Relaxed structures from a DFT study of these cases:
- the reaction [C5H4N]* + Hf(NMe2)4 → NMe2* + [C5H4N]Hf(NMe2)3* (Hf(NMe2)4 = tetrakis(dimethylamido)hafnium) at a full inhibitor layer of pyridine (bound by pyridine → C5H4N* + ½ H2; 4.7 per nm²), less one molecule per cell, on bare W(110)
- tetrakis(dimethylamido)hafnium adsorbed on a full inhibitor layer of pyridine (bound by pyridine → C5H4N* + ½ H2; 4.7 per nm²), less one molecule per cell, on bare W(110)
- the reaction Hf(NMe2)4 → C8H23HfN4* + H* (by C-H scission; Hf(NMe2)4 = tetrakis(dimethylamido)hafnium) at a full inhibitor layer of pyridine (bound by pyridine → C5H4N* + ½ H2; 4.7 per nm²), less one molecule per cell, on bare W(110)
- the reaction Hf(NMe2)4 → Hf(NMe2)3* + NMe2* (Hf(NMe2)4 = tetrakis(dimethylamido)hafnium) at a full inhibitor layer of pyridine (bound by pyridine → C5H4N* + ½ H2; 4.7 per nm²), less one molecule per cell, on bare W(110)
- the reaction Hf(NMe2)4 → Hf(NMe2)3* + NMe2* (Hf(NMe2)4 = tetrakis(dimethylamido)hafnium) at a full inhibitor layer of pyridine (bound by pyridine → C5H4N* + ½ H2; 4.7 per nm²) on bare W(110)
- the reaction Hf(NMe2)4 → C8H23HfN4* + H* (by C-H scission; Hf(NMe2)4 = tetrakis(dimethylamido)hafnium) at a full inhibitor layer of pyridine (bound by pyridine → C5H4N* + ½ H2; 4.7 per nm²) on bare W(110)
- tetrakis(dimethylamido)hafnium adsorbed on a full inhibitor layer of pyridine (bound by pyridine → C5H4N* + ½ H2; 4.7 per nm²) on bare W(110)
- the reaction [C5H4N]* + Hf(NMe2)4 → NMe2* + [C5H4N]Hf(NMe2)3* (Hf(NMe2)4 = tetrakis(dimethylamido)hafnium) at a full inhibitor layer of pyridine (bound by pyridine → C5H4N* + ½ H2; 4.7 per nm²) on bare W(110)

They can include metastable forms and reference structures, such as a clean host or a free molecule. Learned potentials proposed many of the starting structures, and made any amorphous part.

A slab (C38H48HfN10W84), relaxed in r2SCAN+rVV10 with the first 42 atoms held:
181
Lattice="12.9382 0 0 -5.9863 11.47 0 0 0 30" pbc="T T F"
W 3.862 0.273 6
W 11.586 0.819 6
W 6.373 1.365 6
W 1.159 1.912 6
W 8.883 2.458 6
W 3.669 3.004 6
W -1.545 3.55 6
W 6.179 4.096 6
W 0.965 4.643 6
W 8.69 5.189 6
W 3.476 5.735 6
W -1.738 6.281 6
W 5.986 6.827 6
W 0.772 7.374 6
W 8.497 7.92 6
W 3.283 8.466 6
W -1.931 9.012 6
W 5.793 9.558 6
W 0.579 10.104 6
W -4.635 10.651 6
W 3.09 11.197 6
W 0 0 8.235
W 7.724 0.546 8.235
W 2.51 1.092 8.235
W 10.235 1.639 8.235
W 5.021 2.185 8.235
W -0.193 2.731 8.235
W 7.531 3.277 8.235
W 2.317 3.823 8.235
W 10.042 4.37 8.235
W 4.828 4.916 8.235
W -0.386 5.462 8.235
W 7.338 6.008 8.235
W 2.124 6.554 8.235
W -3.09 7.101 8.235
W 4.635 7.647 8.235
W -0.579 8.193 8.235
W 7.145 8.739 8.235
W 1.931 9.285 8.235
W -3.283 9.832 8.235
W 4.441 10.378 8.235
W -0.772 10.924 8.235
W 8.872 2.438 10.444
W -1.923 9.019 10.415
W 3.14 11.161 10.402
W 3.869 0.297 10.493
W 11.591 0.815 10.479
W 6.386 1.375 10.484
W 1.144 1.899 10.492
W 3.651 3.028 10.46
W -1.543 3.556 10.466
W 6.176 4.089 10.499
W 0.962 4.642 10.473
W 8.676 5.167 10.479
W 3.483 5.744 10.487
W -1.729 6.296 10.456
W 6.007 6.835 10.503
W 0.764 7.373 10.458
W 8.493 7.907 10.499
W 3.297 8.457 10.475
W 5.835 9.562 10.499
W 0.572 10.106 10.462
W -4.641 10.641 10.48
W 7.833 0.481 12.565
W 10.232 1.63 12.579
W 2.271 3.835 12.61
W 10.027 4.399 12.555
W -3.052 7.12 12.578
W -3.217 9.837 12.601
W 2.459 1.11 12.656
W 4.907 2.258 12.737
W -0.184 2.826 12.68
W 4.825 4.965 12.689
W -0.434 5.476 12.734
W 2.066 6.61 12.657
W 4.638 7.676 12.669
W -0.581 8.278 12.677
W 1.891 9.294 12.679
W 4.421 10.358 12.702
W -0.828 10.961 12.677
W 12.893 0.03 12.831
W 7.567 3.3 12.78
W 7.306 5.986 12.754
W 7.197 8.699 12.834
C 6.927 1.377 14.162
N 3.215 5.207 14.155
C 3.517 6.643 14.286
C -4.002 10.916 14.272
N 5.593 0.986 14.373
N 11.215 2.123 14.392
N -5.3 10.225 14.406
C -0.494 1.449 14.485
N 7.485 7.159 14.534
H -3.312 6.734 14.599
C 2.352 10.253 14.564
N -0.501 6.192 14.749
C -0.813 7.531 14.677
N 3.666 10.65 14.739
C 5.385 3.372 14.823
C 4.811 2.038 14.904
C 7.575 2.418 14.913
H 2.556 3.453 15.145
C 6.826 3.588 15.056
H 9.884 3.491 15.234
C 8.785 7.136 15.213
H 8.546 2.243 15.343
H 4.76 4.133 15.273
C 2.642 4.531 15.259
H 5.547 7.535 15.305
C 3.042 7.263 15.443
H -2.223 11.37 15.397
H 3.91 1.815 15.457
C 10.739 2.859 15.452
H 3.193 8.331 15.513
C -3.248 11.04 15.492
C 6.472 7.049 15.601
H -3.866 8.107 15.621
H 0.482 9.961 15.562
C 0.201 1.599 15.718
H 7.157 4.42 15.666
H 6.143 9.587 15.69
C 7.148 9.985 15.679
C 1.504 10.283 15.693
H 1.206 1.214 15.786
H -0.24 4.481 15.834
H -1.507 9.197 15.835
C -0.52 5.518 15.902
H 6.236 6.01 15.853
C -1.198 8.161 15.875
C 4.09 11.128 15.923
H 8.773 6.401 16.033
H 5.117 11.464 15.971
C 2.231 5.161 16.382
H 6.856 7.533 16.502
C 2.465 6.587 16.571
C 11.3 2.786 16.694
C -3.727 10.664 16.714
C -0.392 2.144 16.834
C -5.066 10.178 16.808
C 1.948 10.74 16.917
C 3.265 11.199 17.028
H 1.723 4.574 17.141
C -0.901 6.113 17.092
H 1.661 7.149 17.069
C -1.25 7.464 17.072
H 5.712 3.285 17.45
H 10.832 3.312 17.517
H -3.095 10.719 17.594
H 0.126 2.134 17.788
H 5.587 8.165 17.802
H 7.429 9.943 17.767
H 1.276 10.769 17.769
H 9.636 0.152 17.948
H 4.025 3.454 17.927
H 7.308 5.079 17.975
H -0.926 5.524 17.999
H -1.575 7.964 17.98
C 5.054 3.658 18.244
H 5.003 9.732 18.334
N 5.256 5.079 18.481
Hf 3.638 6.29 18.553
C 5.266 8.727 18.685
C 6.638 5.367 18.799
H 6.783 6.432 18.992
H 5.257 3.067 19.15
N 4.146 8.073 19.333
H 6.132 8.81 19.36
H 1.145 7.294 19.544
H 6.965 4.815 19.692
N 2.252 5.512 19.789
H 0.167 5.864 19.869
H 1.282 3.668 20.133
C 1.117 6.357 20.112
H 3.282 9.825 20.128
H 3.053 3.622 20.215
C 2.176 4.228 20.447
C 3.653 8.842 20.453
H 2.841 8.319 20.957
H 1.094 6.614 21.181
H 4.448 9.02 21.191
H 2.124 4.339 21.539

A slab (C30H24N6W84), relaxed in r2SCAN+rVV10 with the first 42 atoms held:
144
Lattice="12.9382 0 0 -5.9863 11.47 0 0 0 25" pbc="T T F"
W 3.862 0.273 6
W 11.586 0.819 6
W 6.373 1.365 6
W 1.159 1.912 6
W 8.883 2.458 6
W 3.669 3.004 6
W -1.545 3.55 6
W 6.179 4.096 6
W 0.965 4.643 6
W 8.69 5.189 6
W 3.476 5.735 6
W -1.738 6.281 6
W 5.986 6.827 6
W 0.772 7.374 6
W 8.497 7.92 6
W 3.283 8.466 6
W -1.931 9.012 6
W 5.793 9.558 6
W 0.579 10.104 6
W -4.635 10.651 6
W 3.09 11.197 6
W 0 0 8.235
W 7.724 0.546 8.235
W 2.51 1.092 8.235
W 10.235 1.639 8.235
W 5.021 2.185 8.235
W -0.193 2.731 8.235
W 7.531 3.277 8.235
W 2.317 3.823 8.235
W 10.042 4.37 8.235
W 4.828 4.916 8.235
W -0.386 5.462 8.235
W 7.338 6.008 8.235
W 2.124 6.554 8.235
W -3.09 7.101 8.235
W 4.635 7.647 8.235
W -0.579 8.193 8.235
W 7.145 8.739 8.235
W 1.931 9.285 8.235
W -3.283 9.832 8.235
W 4.441 10.378 8.235
W -0.772 10.924 8.235
W 8.869 2.437 10.443
W 3.127 11.163 10.419
W 3.877 0.295 10.498
W 11.584 0.815 10.471
W 6.391 1.37 10.489
W 1.145 1.9 10.497
W 3.645 3.023 10.456
W -1.543 3.556 10.466
W 6.164 4.076 10.501
W 0.964 4.64 10.475
W 8.673 5.179 10.488
W 3.474 5.741 10.48
W -1.734 6.29 10.471
W 5.996 6.824 10.482
W 0.761 7.38 10.459
W 8.496 7.917 10.483
W 3.297 8.457 10.469
W -1.922 9.015 10.46
W 5.832 9.556 10.49
W 0.572 10.112 10.46
W -4.623 10.656 10.466
W 7.814 0.493 12.607
W 10.222 1.629 12.587
W 2.292 3.844 12.633
W 10.013 4.387 12.572
W 2.106 6.614 12.624
W -3.248 9.856 12.601
W 2.478 1.111 12.699
W 4.894 2.242 12.728
W -0.187 2.807 12.689
W 4.879 4.936 12.678
W -0.427 5.452 12.709
W 7.376 6.027 12.674
W -3.087 7.073 12.671
W 4.667 7.613 12.652
W -0.595 8.267 12.654
W 7.153 8.728 12.663
W 1.888 9.259 12.685
W 4.436 10.36 12.703
W -0.802 10.962 12.694
W 12.851 0.029 12.789
W 7.563 3.288 12.761
C 6.941 1.446 14.228
C 3.787 6.314 14.248
N 2.804 5.251 14.267
N -5.097 10.262 14.28
C -3.868 11.065 14.312
N 5.598 1.026 14.394
N 11.239 2.085 14.4
C -1.4 7.307 14.4
C -0.506 1.357 14.503
C 2.428 9.986 14.646
N -0.715 6.119 14.694
C 5.226 3.424 14.773
N 3.747 10.358 14.766
C 4.737 2.048 14.87
C 7.479 2.586 14.934
C 6.649 3.711 15.031
H -2.954 8.595 15.129
H 9.959 3.507 15.228
H 4.543 4.128 15.233
C -2.384 7.704 15.324
H 6.442 9.122 15.322
H 3.84 1.802 15.418
H 8.453 2.517 15.386
H 1.654 3.955 15.417
C 7.399 9.619 15.428
C 10.779 2.834 15.457
C 2.32 4.809 15.49
C 4.089 6.919 15.518
H 4.785 7.751 15.515
C -3.143 10.984 15.546
H 6.918 4.6 15.595
H -2.158 11.424 15.574
H 0.6 9.671 15.72
C 0.153 1.426 15.765
C 1.643 9.952 15.812
H 1.123 0.968 15.866
C -0.742 5.597 15.915
C 4.271 10.704 15.951
H 5.306 11.019 15.951
H -0.132 4.724 16.083
C -2.496 7.08 16.572
C -4.853 9.661 16.604
C 11.311 2.725 16.706
C 2.666 5.374 16.674
C 3.549 6.487 16.69
C -3.619 10.351 16.668
C -0.429 2 16.867
C -1.602 6.079 16.903
C 2.187 10.279 17.042
C 3.524 10.674 17.114
H -3.23 7.435 17.286
H 10.852 3.262 17.526
H 7.672 9.156 17.468
H 2.255 4.967 17.589
H 3.801 6.976 17.623
H -3.029 10.342 17.576
H 0.06 1.948 17.834
H -1.587 5.63 17.887
H 1.577 10.244 17.938
H 3.985 10.967 18.049

A slab (C30H24N6W84), relaxed in r2SCAN+rVV10 with the first 42 atoms held:
144
Lattice="12.9382 0 0 -5.9863 11.47 0 0 0 25" pbc="T T F"
W 3.862 0.273 6
W 11.586 0.819 6
W 6.373 1.365 6
W 1.159 1.912 6
W 8.883 2.458 6
W 3.669 3.004 6
W -1.545 3.55 6
W 6.179 4.096 6
W 0.965 4.643 6
W 8.69 5.189 6
W 3.476 5.735 6
W -1.738 6.281 6
W 5.986 6.827 6
W 0.772 7.374 6
W 8.497 7.92 6
W 3.283 8.466 6
W -1.931 9.012 6
W 5.793 9.558 6
W 0.579 10.104 6
W -4.635 10.651 6
W 3.09 11.197 6
W 0 0 8.235
W 7.724 0.546 8.235
W 2.51 1.092 8.235
W 10.235 1.639 8.235
W 5.021 2.185 8.235
W -0.193 2.731 8.235
W 7.531 3.277 8.235
W 2.317 3.823 8.235
W 10.042 4.37 8.235
W 4.828 4.916 8.235
W -0.386 5.462 8.235
W 7.338 6.008 8.235
W 2.124 6.554 8.235
W -3.09 7.101 8.235
W 4.635 7.647 8.235
W -0.579 8.193 8.235
W 7.145 8.739 8.235
W 1.931 9.285 8.235
W -3.283 9.832 8.235
W 4.441 10.378 8.235
W -0.772 10.924 8.235
W -1.726 6.258 10.44
W 0.751 7.384 10.438
W 3.87 0.279 10.469
W 11.584 0.802 10.49
W 6.394 1.385 10.496
W 1.173 1.908 10.45
W 8.882 2.438 10.453
W 3.679 3.035 10.477
W -1.552 3.541 10.467
W 6.161 4.101 10.489
W 0.986 4.635 10.454
W 8.689 5.193 10.493
W 3.468 5.745 10.473
W 5.973 6.818 10.517
W 8.482 7.908 10.481
W 3.289 8.469 10.481
W -1.947 8.996 10.482
W 5.796 9.558 10.45
W 0.581 10.119 10.476
W -4.643 10.63 10.484
W 3.107 11.189 10.477
W 2.514 1.088 12.567
W -0.094 2.714 12.639
W 2.331 3.811 12.633
W 10.078 4.378 12.629
W -0.384 5.442 12.599
W 2.07 6.595 12.599
W 4.6 7.589 12.643
W -0.845 10.855 12.603
W 10.249 1.647 12.68
W 5.012 2.118 12.733
W 7.596 3.343 12.665
W -3.057 7.126 12.694
W -0.605 8.188 12.651
W 7.124 8.739 12.658
W 1.837 9.309 12.656
W -3.334 9.848 12.673
W 4.45 10.353 12.689
W 6.931 11.459 12.682
W 7.723 0.563 12.792
W 7.344 6.011 12.754
W 4.912 4.86 12.864
C 3.589 6.373 14.249
C -1.292 6.804 14.24
C 6.911 1.879 14.333
N 2.742 5.207 14.263
N -2.012 5.565 14.282
C -4.061 8.221 14.259
N 7.661 7.455 14.396
C -0.521 1.649 14.468
C 2.298 10.313 14.525
N 11.035 1.601 14.688
N 5.521 1.862 14.714
N 3.685 10.25 14.664
C 7.663 3.03 14.818
C 7.027 4.317 14.875
C 4.902 3.074 14.957
C 5.567 4.349 15.018
H 8.664 2.908 15.19
H 3.894 2.992 15.346
H -2.694 9.538 15.306
H 1.398 1.379 15.379
H 1.447 3.983 15.358
H 7.589 5.114 15.356
C -3.646 9.017 15.381
H 10.228 3.998 15.472
C 2.111 4.836 15.453
C -2.201 4.951 15.516
C 3.707 7.071 15.497
C -0.821 7.329 15.492
H 4.298 7.975 15.499
H -0.239 8.247 15.455
C 0.329 1.409 15.563
C 6.988 7.508 15.6
H 0.456 10.573 15.586
H 5.157 5.056 15.733
H 6.126 6.861 15.667
C 1.527 10.439 15.695
C 10.553 1.484 15.933
H 5.336 10.089 15.894
C 4.254 10.175 15.881
H 9.476 1.43 16.037
C -4.376 9.072 16.537
C 2.293 5.495 16.622
C 3.108 6.659 16.647
C 7.393 8.277 16.649
C -1.764 5.478 16.683
C -1.049 6.706 16.678
C -0.176 1.3 16.859
C 11.388 1.381 17.042
C 3.496 10.201 17.04
C 2.112 10.369 16.951
H -4.042 9.679 17.369
H 1.776 5.146 17.506
H -1.947 4.934 17.601
H -0.665 7.124 17.601
H 3.217 7.241 17.554
H 6.82 8.249 17.567
H 0.492 1.164 17.702
H 1.505 10.442 17.846
H 10.941 1.308 18.026
H 3.998 10.133 17.997

A slab (C38H48HfN10W84), relaxed in r2SCAN+rVV10 with the first 42 atoms held:
181
Lattice="12.9382 0 0 -5.9863 11.47 0 0 0 30" pbc="T T F"
W 3.862 0.273 6
W 11.586 0.819 6
W 6.373 1.365 6
W 1.159 1.912 6
W 8.883 2.458 6
W 3.669 3.004 6
W -1.545 3.55 6
W 6.179 4.096 6
W 0.965 4.643 6
W 8.69 5.189 6
W 3.476 5.735 6
W -1.738 6.281 6
W 5.986 6.827 6
W 0.772 7.374 6
W 8.497 7.92 6
W 3.283 8.466 6
W -1.931 9.012 6
W 5.793 9.558 6
W 0.579 10.104 6
W -4.635 10.651 6
W 3.09 11.197 6
W 0 0 8.235
W 7.724 0.546 8.235
W 2.51 1.092 8.235
W 10.235 1.639 8.235
W 5.021 2.185 8.235
W -0.193 2.731 8.235
W 7.531 3.277 8.235
W 2.317 3.823 8.235
W 10.042 4.37 8.235
W 4.828 4.916 8.235
W -0.386 5.462 8.235
W 7.338 6.008 8.235
W 2.124 6.554 8.235
W -3.09 7.101 8.235
W 4.635 7.647 8.235
W -0.579 8.193 8.235
W 7.145 8.739 8.235
W 1.931 9.285 8.235
W -3.283 9.832 8.235
W 4.441 10.378 8.235
W -0.772 10.924 8.235
W 1.181 1.908 10.444
W -1.722 6.263 10.428
W 0.759 7.392 10.435
W 5.799 9.557 10.439
W 3.869 0.279 10.486
W 11.586 0.81 10.467
W 6.385 1.385 10.517
W 8.885 2.439 10.465
W 3.669 3.017 10.481
W -1.551 3.534 10.463
W 6.179 4.087 10.481
W 0.973 4.617 10.457
W 8.693 5.197 10.505
W 3.455 5.734 10.455
W 5.98 6.822 10.507
W 8.485 7.909 10.501
W 3.283 8.477 10.473
W -1.941 8.991 10.479
W 0.576 10.12 10.469
W -4.624 10.637 10.494
W 3.092 11.195 10.48
W 10.092 4.369 12.606
W -0.389 5.45 12.576
W 2.107 6.588 12.579
W 4.6 7.652 12.581
W -0.586 8.187 12.632
W -0.8 10.875 12.58
W 6.928 11.419 12.57
W 2.565 1.101 12.681
W 10.25 1.599 12.696
W -0.171 2.734 12.696
W 7.653 3.315 12.673
W 2.239 3.773 12.666
W 4.887 4.908 12.735
W -3.056 7.114 12.694
W 7.139 8.702 12.685
W 1.879 9.309 12.706
W -3.354 9.839 12.748
W 4.474 10.375 12.677
W 7.679 0.574 12.784
W 4.98 2.196 12.789
W 7.249 6.013 12.858
C 3.58 6.056 14.172
C -1.2 6.766 14.215
N 2.449 5.183 14.293
N -2.065 5.616 14.271
C -4.015 8.084 14.333
C 6.922 1.972 14.378
N -3.471 11.277 14.431
N 7.628 7.478 14.507
C 5.069 3.652 14.643
H 0.382 0.059 14.67
C -0.872 2.252 14.705
C 2.585 9.906 14.673
N 3.964 10.031 14.69
N 10.793 1.73 14.78
N 5.491 2.231 14.789
C 7.442 4.437 14.816
C 6.035 4.784 14.762
C 7.8 3.04 14.884
H -1.412 10.953 14.908
H 8.805 2.786 15.167
H 4.169 3.805 15.23
H 4.639 7.625 15.214
C -4.685 11.309 15.245
H 8.113 5.127 15.322
C 3.883 6.856 15.32
H 0.793 4.628 15.413
H 0.061 8.052 15.389
H -2.322 8.86 15.371
C -2.342 11.338 15.369
H 10.055 4.138 15.505
C -2.306 5.052 15.519
C 1.706 5.203 15.457
H 5.7 5.504 15.494
C -0.655 7.238 15.453
C -3.331 8.513 15.51
H 3.846 0.881 15.697
H 5.763 10.084 15.691
C 7.085 7.526 15.78
C 4.69 10.006 15.817
H -4.857 10.371 15.774
H 9.251 0.921 15.896
C 10.228 1.393 15.949
C -0.208 2.451 15.924
H 0.809 2.809 15.895
H 6.101 7.116 15.892
C 1.955 9.896 15.928
H 1.354 0.653 15.97
H 0.872 9.901 15.967
H 2.921 2.591 16.125
H -2.547 10.719 16.247
C 3.239 6.714 16.511
C 2.112 5.857 16.574
C -1.82 5.557 16.679
C -0.976 6.692 16.657
C -3.867 8.448 16.759
Hf 6.167 2.315 16.889
C 7.741 7.976 16.88
C -0.801 2.162 17.146
C 2.699 9.836 17.099
C 4.091 9.869 17.052
C 10.86 1.617 17.164
C 2.953 2.53 17.216
H 3.523 7.315 17.363
H -0.822 11.106 17.435
H 2.338 1.665 17.517
H 1.522 5.773 17.477
H 2.461 3.429 17.612
H 8.837 3.516 17.556
H -2.048 5.042 17.604
H 8.47 5.247 17.607
H -0.548 7.084 17.572
H -3.293 8.746 17.63
N 4.296 2.403 17.715
H 7.237 7.941 17.837
N 6.804 3.972 17.886
H 4.697 9.827 17.948
C 8.21 4.272 18.042
H 6.208 5.991 18.02
N 6.809 0.78 18.08
H 10.369 1.324 18.083
H -0.259 2.337 18.07
H 2.205 9.743 18.056
H 4.93 4.807 18.313
H 0.397 10.168 18.292
C -0.101 11.145 18.255
C 5.988 5.014 18.471
H 8.305 1.81 19.134
H 8.502 4.3 19.106
C 7.698 0.906 19.213
C 4.245 2.345 19.169
H -0.67 11.247 19.191
H 8.386 0.052 19.301
H 3.65 1.487 19.514
H 5.243 2.271 19.603
H 3.771 3.249 19.581
H 6.171 5.11 19.554
H 7.138 0.964 20.161

A slab (C38H48HfN10W84), relaxed in r2SCAN+rVV10 with the first 42 atoms held:
181
Lattice="12.9382 0 0 -5.9863 11.47 0 0 0 30" pbc="T T F"
W 3.862 0.273 6
W 11.586 0.819 6
W 6.373 1.365 6
W 1.159 1.912 6
W 8.883 2.458 6
W 3.669 3.004 6
W -1.545 3.55 6
W 6.179 4.096 6
W 0.965 4.643 6
W 8.69 5.189 6
W 3.476 5.735 6
W -1.738 6.281 6
W 5.986 6.827 6
W 0.772 7.374 6
W 8.497 7.92 6
W 3.283 8.466 6
W -1.931 9.012 6
W 5.793 9.558 6
W 0.579 10.104 6
W -4.635 10.651 6
W 3.09 11.197 6
W 0 0 8.235
W 7.724 0.546 8.235
W 2.51 1.092 8.235
W 10.235 1.639 8.235
W 5.021 2.185 8.235
W -0.193 2.731 8.235
W 7.531 3.277 8.235
W 2.317 3.823 8.235
W 10.042 4.37 8.235
W 4.828 4.916 8.235
W -0.386 5.462 8.235
W 7.338 6.008 8.235
W 2.124 6.554 8.235
W -3.09 7.101 8.235
W 4.635 7.647 8.235
W -0.579 8.193 8.235
W 7.145 8.739 8.235
W 1.931 9.285 8.235
W -3.283 9.832 8.235
W 4.441 10.378 8.235
W -0.772 10.924 8.235
W 1.185 1.909 10.442
W -1.726 6.266 10.432
W 0.756 7.39 10.432
W 5.8 9.553 10.439
W 3.869 0.277 10.487
W 11.584 0.813 10.465
W 6.388 1.384 10.511
W 8.888 2.434 10.464
W 3.673 3.018 10.488
W -1.552 3.541 10.459
W 6.175 4.088 10.467
W 0.976 4.624 10.458
W 8.693 5.202 10.502
W 3.459 5.732 10.459
W 5.979 6.815 10.513
W 8.483 7.909 10.502
W 3.287 8.474 10.473
W -1.945 8.989 10.481
W 0.579 10.119 10.473
W -4.625 10.634 10.492
W 3.098 11.194 10.481
W 7.634 3.319 12.636
W 10.087 4.374 12.603
W -0.398 5.469 12.583
W 2.103 6.585 12.573
W 4.596 7.652 12.59
W -0.596 8.194 12.641
W -0.801 10.864 12.578
W 6.916 11.419 12.561
W 2.541 1.117 12.674
W 10.266 1.614 12.703
W -0.155 2.763 12.667
W 2.244 3.788 12.685
W -3.074 7.124 12.703
W 7.134 8.695 12.685
W 1.865 9.316 12.687
W 4.476 10.376 12.681
W 7.697 0.564 12.808
W 4.995 2.159 12.789
W 4.894 4.881 12.759
W -3.359 9.857 12.76
W 7.254 6.01 12.862
C 3.624 6.038 14.151
C -1.246 6.786 14.229
N 2.443 5.235 14.31
N -2.102 5.626 14.262
C -4.041 8.111 14.338
C 6.946 1.966 14.353
N -3.66 11.336 14.43
N 7.625 7.452 14.515
H 0.151 0.153 14.577
C 2.491 10.126 14.595
C -0.781 2.379 14.69
C 5.053 3.553 14.685
N 3.882 10.133 14.68
N 10.888 1.852 14.778
N 5.529 2.159 14.824
C 7.823 3.03 14.801
C 5.984 4.699 14.819
C 7.397 4.389 14.865
H 4.762 7.641 15.069
C -4.936 11.291 15.146
H -1.65 11.292 15.082
H 8.807 2.784 15.15
H 4.107 3.669 15.216
C 3.923 6.961 15.208
H 0.714 4.893 15.419
H 8.056 5.094 15.366
C 1.635 5.46 15.412
H -2.411 9.017 15.37
C 3.34 0.067 15.471
H 9.984 4.15 15.475
C -2.402 5.077 15.507
H 5.629 5.423 15.538
C -0.783 7.289 15.49
H -0.078 8.117 15.453
C -3.403 8.619 15.511
H -5.15 10.305 15.554
H 3.313 1.119 15.792
H 0.926 2.958 15.834
C 7.084 7.463 15.789
H 5.611 10.038 15.797
C 1.801 10.316 15.807
H 0.724 10.41 15.757
H 9.371 1.063 15.922
C -0.098 2.611 15.892
H 6.14 6.968 15.91
C 4.531 10.106 15.853
H 1.051 0.553 15.961
C 10.344 1.536 15.96
C 3.176 7.05 16.346
H -2.864 10.916 16.344
C 1.995 6.28 16.435
C -2.006 5.619 16.682
C -1.18 6.77 16.683
C -3.955 8.562 16.755
C 7.699 7.981 16.884
H -1.021 9.939 16.855
Hf 5.361 1.829 17.003
C 2.467 10.344 17.026
C -0.687 2.362 17.125
H 3.432 7.76 17.119
C 3.854 10.186 17.055
C 10.984 1.799 17.164
H 3.631 4.371 17.196
H 1.348 6.353 17.298
H 8.702 3.323 17.495
H 2.033 3.716 17.52
H -2.291 5.125 17.603
H -0.832 7.196 17.616
H -3.416 8.924 17.622
H 8.093 1.675 17.671
N 6.62 3.174 17.823
H 7.178 5.202 17.815
H 7.199 7.905 17.842
N 3.619 2.373 17.867
C 3.075 3.71 17.863
C -0.739 10.172 17.88
H 1.915 10.483 17.945
N 5.623 0.086 18.044
H -0.155 2.581 18.046
C 7.971 2.704 18.031
H 4.409 10.173 17.985
H 10.501 1.54 18.097
H 5.459 4.905 18.106
H 1.781 1.376 18.159
H 0.081 9.491 18.156
C 6.462 4.526 18.305
H -1.591 9.915 18.531
C 2.769 1.48 18.631
H 3.209 0.486 18.704
H 3.092 4.161 18.868
H 8.244 2.712 19.1
C 5.989 0.318 19.438
H 6.639 4.59 19.39
H 6.223 1.369 19.62
H 2.607 1.861 19.65
H 0.878 11.189 19.732
H 5.165 0.04 20.111
